Relaxed structures: Pmn21 Cu2HgSiS4(110) on Pmc21 AlGaN2(110) [wurtzite (10-10)]

1 cell of Cu2HgSiS4(110) on 2 of AlGaN2(110), with [001] along [1-10]; the film is strained by +2.4% and +0.5% in the plane and −1.4% along its normal. The learned potential PET-MAD placed the film on the substrate, for up to three pairs of terminations. DFT then relaxed up to 6 Å on each side of the interface, with the rest of the substrate held and the rest of the film rigid, and the same atoms of each slab alone.

The interface (28 Al, 20 Cu, 28 Ga, 10 Hg, 56 N, 40 S and 10 Si atoms), relaxed in r2SCAN+rVV10:
192
Lattice="0 6.2776 0 -10.1755 0 0 0 0 56" pbc="T T F"
N -9.511 0.733 6.997
N -4.424 0.733 6.997
N -9.578 3.94 6.995
N -4.49 3.94 6.995
Al -7.765 0.768 7.22
Al -2.677 0.768 7.22
Ga -7.784 3.917 7.22
Ga -2.696 3.917 7.22
Ga -10.147 2.321 7.772
Ga -5.059 2.321 7.772
Al -10.155 5.492 7.779
N -6.957 5.51 7.811
Al -5.067 5.492 7.779
N -1.869 5.51 7.811
N -7.013 2.312 7.872
N -1.926 2.312 7.872
N -9.52 2.307 9.693
Al -7.641 2.336 9.713
N -4.433 2.307 9.693
Al -2.553 2.336 9.713
N -9.598 5.511 9.652
Ga -7.652 5.49 9.712
N -4.51 5.511 9.652
Ga -2.564 5.49 9.712
Al -10.162 0.778 10.563
N -6.972 0.804 10.553
Al -5.074 0.778 10.563
N -1.885 0.804 10.553
Ga -10.159 3.901 10.566
N -7.039 3.882 10.589
Ga -5.071 3.901 10.566
N -1.951 3.882 10.589
N -9.595 0.807 12.368
Ga -7.634 0.782 12.383
N -4.507 0.807 12.368
Ga -2.546 0.782 12.383
N -9.52 3.876 12.409
Al -7.632 3.909 12.39
N -4.433 3.876 12.409
Al -2.544 3.909 12.39
Al -5.088 2.348 13.292
Al 0 2.348 13.292
N -6.976 2.38 13.273
N -1.889 2.38 13.273
N -7.051 5.449 13.313
N -1.963 5.449 13.313
Ga -5.09 5.475 13.299
Ga -0.002 5.475 13.299
N -9.595 2.379 15.088
Ga -7.634 2.354 15.103
N -4.507 2.379 15.088
Ga -2.546 2.354 15.103
N -9.52 5.448 15.129
N -4.433 5.448 15.129
Al -7.632 5.481 15.11
Al -2.544 5.481 15.11
N -7.051 0.744 16.033
N -1.963 0.744 16.033
Ga -5.09 0.769 16.019
Ga -0.002 0.769 16.019
Al -5.088 3.92 16.012
Al 0 3.92 16.012
N -6.976 3.952 15.993
N -1.889 3.952 15.993
N -9.52 0.743 17.848
N -4.433 0.743 17.848
Al -7.632 0.775 17.83
Al -2.544 0.775 17.83
Ga -7.634 3.926 17.823
Ga -2.546 3.926 17.823
N -9.595 3.951 17.808
N -4.507 3.951 17.808
Ga -5.09 2.341 18.739
Ga -0.002 2.341 18.739
N -6.976 5.524 18.713
Al -5.088 5.492 18.732
N -1.889 5.524 18.713
Al 0 5.492 18.732
N -7.051 2.316 18.753
N -1.963 2.316 18.753
Al -2.537 2.346 20.533
N -9.589 5.521 20.526
N -4.508 5.524 20.529
Ga -2.55 5.5 20.532
N -9.522 2.324 20.592
Al -7.626 2.338 20.577
N -4.433 2.316 20.564
Ga -7.628 5.498 20.55
Al -10.162 0.773 21.445
Al -5.116 0.794 21.43
N -1.878 0.817 21.401
Ga -5.127 3.907 21.419
N -1.951 3.891 21.433
N -6.993 0.795 21.457
Ga -10.174 3.935 21.454
N -7.071 3.9 21.48
N -4.491 0.826 23.24
Ga -2.547 0.829 23.218
N -4.428 3.874 23.244
Al -2.553 3.888 23.218
N -9.56 0.767 23.271
Ga -7.59 0.784 23.39
Al -7.597 3.89 23.35
N -9.5 3.959 23.35
Al -10.16 2.361 23.966
N -1.785 2.396 24.009
Ga -5.166 5.472 23.961
N -2.038 5.46 24.037
N -6.946 2.376 24.094
Al -5.15 2.368 24.125
Ga -0.109 5.505 24.201
N -7.006 5.422 24.252
Cu -1.477 2.458 25.959
Hg -3.089 5.663 25.958
S -3.821 2.655 26.072
Cu -6.703 4.897 26.161
S -0.501 6.231 26.436
S -6.888 2.872 27.375
S -4.927 6.04 27.527
Si -5.037 2.004 27.658
S -0.225 2.966 27.778
Si -0.097 5.092 28.192
S -8.323 5.832 28.52
Cu -8.512 1.834 28.604
Cu -3.943 4.993 29.341
S -4.079 2.691 29.44
S -1.637 5.553 29.641
Hg -1.642 1.831 29.712
S -7.687 2.367 30.734
Hg -7.561 4.894 30.754
Cu -5.424 1.839 31.075
S -5.188 5.833 31.113
Cu -0.99 4.987 31.815
S -0.831 2.702 32.012
Si -9.043 1.866 32.31
S -9.202 6.008 32.441
S -4.377 2.869 32.847
Si -4.53 5.004 32.98
S -2.569 5.837 33.281
Cu -2.422 1.843 33.471
S -8.391 2.691 34.178
Cu -8.164 4.976 34.214
S -5.938 5.529 34.525
Hg -5.983 1.797 34.571
S -1.714 2.385 35.589
Hg -1.666 4.938 35.553
Cu -9.675 1.839 35.903
S -9.438 5.833 35.942
Cu -5.24 4.987 36.644
S -5.082 2.702 36.841
Si -3.118 1.866 37.139
S -3.277 6.008 37.27
S -8.627 2.869 37.675
Si -8.78 5.004 37.808
S -6.82 5.837 38.109
Cu -6.672 1.843 38.299
S -2.465 2.691 39.007
Cu -2.238 4.976 39.042
Hg -0.058 1.797 39.4
S -0.013 5.529 39.354
S -5.965 2.385 40.417
Hg -5.916 4.938 40.382
Cu -3.749 1.839 40.732
S -3.512 5.833 40.77
Cu -9.49 4.987 41.472
S -9.332 2.702 41.669
Si -7.368 1.866 41.967
S -7.527 6.008 42.098
S -2.701 2.869 42.504
Si -2.854 5.004 42.637
S -0.894 5.837 42.938
Cu -0.747 1.843 43.128
S -6.716 2.691 43.836
Cu -6.489 4.976 43.871
Hg -4.33 1.789 44.18
S -4.27 5.53 44.17
S -0.013 2.39 45.217
Hg -10.131 4.957 45.208
Cu -7.969 1.847 45.624
S -7.732 5.83 45.594
Cu -3.663 5.09 46.331
S -3.366 2.795 46.407
Si -1.449 1.916 46.771
S -1.659 6.065 46.933
Cu -5.034 1.625 47.279
S -6.887 2.879 47.399
Si -7.009 5.041 47.483
S -5.107 5.797 47.935
Cu -0.182 4.874 48.082
Hg -8.801 1.592 48.505
S -0.805 2.779 48.616
S -8.419 5.489 49.04

The strained slab of Pmn21 Cu2HgSiS4(110) alone (20 Cu, 10 Hg, 40 S and 10 Si atoms), relaxed in r2SCAN+rVV10:
80
Lattice="0 6.2776 0 -10.1755 0 0 0 0 38.4" pbc="T T F"
S -3.511 2.341 7.618
S -0.942 5.902 8.046
Hg -3.111 4.703 8.176
Cu -1.569 1.722 8.57
S -6.813 2.631 8.76
Si -4.9 1.89 9.2
S -5.019 6.001 9.268
Cu -6.869 4.742 9.392
S -0.095 2.911 9.72
Si -0.3 5.049 9.897
S -8.546 5.907 10.249
Cu -8.293 1.913 10.337
Cu -3.959 4.969 11.048
S -4.177 2.673 11.083
Hg -1.759 1.818 11.467
S -1.729 5.524 11.451
S -7.655 2.379 12.488
Hg -7.59 4.913 12.483
Cu -5.437 1.821 12.799
S -5.2 5.815 12.837
Cu -1.003 4.969 13.539
S -0.844 2.685 13.736
Si -9.056 1.848 14.034
S -9.215 5.99 14.165
S -4.389 2.851 14.57
Si -4.543 4.986 14.703
S -2.582 5.819 15.005
Cu -2.435 1.825 15.195
S -8.404 2.673 15.902
Cu -8.177 4.958 15.937
S -5.951 5.511 16.249
Hg -5.996 1.779 16.295
S -1.727 2.368 17.312
Hg -1.679 4.92 17.277
Cu -9.688 1.821 17.627
S -9.451 5.815 17.666
Cu -5.253 4.969 18.367
S -5.094 2.685 18.565
Si -3.131 1.848 18.862
S -3.29 5.99 18.994
S -8.64 2.851 19.399
Si -8.793 4.986 19.532
S -6.833 5.819 19.833
Cu -6.685 1.825 20.023
S -2.478 2.673 20.731
Cu -2.251 4.958 20.766
Hg -0.071 1.779 21.124
S -0.025 5.511 21.078
S -5.978 2.368 22.141
Hg -5.929 4.92 22.105
Cu -3.762 1.821 22.456
S -3.525 5.815 22.494
Cu -9.503 4.969 23.196
S -9.345 2.685 23.393
Si -7.381 1.848 23.691
S -7.54 5.99 23.822
S -2.714 2.851 24.228
Si -2.867 4.986 24.361
S -0.907 5.819 24.662
Cu -0.76 1.825 24.852
S -6.729 2.673 25.559
Cu -6.501 4.958 25.595
Hg -4.343 1.771 25.904
S -4.282 5.512 25.894
S -0.026 2.372 26.94
Hg -10.144 4.939 26.932
Cu -7.981 1.829 27.348
S -7.745 5.813 27.317
S -3.379 2.777 28.13
Cu -3.676 5.072 28.055
Si -1.462 1.898 28.495
S -1.671 6.047 28.657
Cu -5.047 1.607 29.003
S -6.9 2.861 29.122
Si -7.022 5.023 29.207
S -5.12 5.779 29.659
Cu -0.195 4.856 29.806
Hg -8.814 1.574 30.229
S -0.818 2.761 30.34
S -8.432 5.471 30.764
